Relaxed structures: Fr3HF2

In Fr3HF2, a fraction x of the F atoms was replaced by Br. Every composition used one cell of 12 atoms with 4 of these sites, and the atoms and the lattice relaxed.

Fr6H2BrF3 (Cm), relaxed in PBEsol:
{"group": "Cm", "cell": {"a": 23.669, "b": 4.473, "c": 7.849, "beta": 107.42}, "sites": [["Br", "2a", 0.415, 0, 0.0967], ["F", "2a", 0.084, 0, 0.4316], ["F", "2a", 0.0925, 0.5, 0.921], ["F", "2a", 0.4317, 0.5, 0.6367], ["Fr", "2a", 0.0061, 0.5, 0.5398], ["Fr", "2a", 0.0179, 0, 0.0068], ["Fr", "2a", 0.158, 0.5, 0.3356], ["Fr", "2a", 0.1612, 0, 0.8093], ["Fr", "2a", 0.3053, 0.5, 0.1263], ["Fr", "2a", 0.3421, 0, 0.6295], ["H", "2a", 0.2377, 0, 0.2393], ["H", "2a", 0.2486, 0.5, 0.7275]]}

Fr6H2BrF3 (Cm), relaxed in r2SCAN:
{"group": "Cm", "cell": {"a": 24.069, "b": 4.541, "c": 7.952, "beta": 107.44}, "sites": [["Br", "2a", 0.0845, 0.5, 0.9026], ["F", "2a", 0.0684, 0, 0.3658], ["F", "2a", 0.4073, 0, 0.0777], ["F", "2a", 0.417, 0.5, 0.5703], ["Fr", "2a", 0.1572, 0.5, 0.3717], ["Fr", "2a", 0.1939, 0, 0.8693], ["Fr", "2a", 0.3392, 0.5, 0.1914], ["Fr", "2a", 0.3433, 0, 0.6647], ["Fr", "2a", 0.4817, 0.5, 0.9935], ["Fr", "2a", 0.4934, 0, 0.4585], ["H", "2a", 0.2507, 0, 0.2721], ["H", "2a", 0.2634, 0.5, 0.7623]]}

Fr3HBrF (C2/m), relaxed in PBEsol:
{"group": "C2/m", "cell": {"a": 23.042, "b": 4.621, "c": 8.966, "beta": 111.07}, "sites": [["Br", "4i", 0.0998, 0.5, 0.9167], ["F", "4i", 0.0823, 0, 0.4327], ["Fr", "2a", 0, 0, 0], ["Fr", "2d", 0, 0.5, 0.5], ["Fr", "4i", 0.1563, 0.5, 0.3497], ["Fr", "4i", 0.182, 0, 0.756], ["H", "4i", 0.2466, 0, 0.3177]]}

Fr3HBrF (C2/m), relaxed in r2SCAN:
{"group": "C2/m", "cell": {"a": 23.096, "b": 4.725, "c": 9.126, "beta": 112.2}, "sites": [["Br", "4i", 0.1019, 0.5, 0.9195], ["F", "4i", 0.0808, 0, 0.4292], ["Fr", "2a", 0, 0, 0], ["Fr", "2d", 0, 0.5, 0.5], ["Fr", "4i", 0.154, 0.5, 0.3523], ["Fr", "4i", 0.1849, 0, 0.7612], ["H", "4i", 0.2444, 0, 0.3139]]}

Fr6H2Br3F (Cm), relaxed in PBEsol:
{"group": "Cm", "cell": {"a": 25.034, "b": 4.784, "c": 8.485, "beta": 109.77}, "sites": [["Br", "2a", 0.0921, 0, 0.7621], ["Br", "2a", 0.407, 0.5, 0.2282], ["Br", "2a", 0.4224, 0, 0.7613], ["F", "2a", 0.0913, 0.5, 0.2569], ["Fr", "2a", 0.0063, 0.5, 0.4763], ["Fr", "2a", 0.0158, 0, 0.0458], ["Fr", "2a", 0.1674, 0, 0.4777], ["Fr", "2a", 0.1719, 0.5, 0.061], ["Fr", "2a", 0.3106, 0, 0.9599], ["Fr", "2a", 0.3243, 0.5, 0.4984], ["H", "2a", 0.2432, 0.5, 0.7173], ["H", "2a", 0.2475, 0, 0.255]]}

Fr6H2Br3F (Cm), relaxed in r2SCAN:
{"group": "Cm", "cell": {"a": 25.425, "b": 4.868, "c": 8.637, "beta": 109.73}, "sites": [["Br", "2a", 0.0921, 0, 0.7623], ["Br", "2a", 0.4069, 0.5, 0.228], ["Br", "2a", 0.4234, 0, 0.7625], ["F", "2a", 0.0912, 0.5, 0.2575], ["Fr", "2a", 0.0068, 0.5, 0.4745], ["Fr", "2a", 0.0167, 0, 0.0483], ["Fr", "2a", 0.1662, 0, 0.4749], ["Fr", "2a", 0.172, 0.5, 0.0603], ["Fr", "2a", 0.3104, 0, 0.9591], ["Fr", "2a", 0.3246, 0.5, 0.4998], ["H", "2a", 0.242, 0.5, 0.7173], ["H", "2a", 0.2478, 0, 0.2556]]}
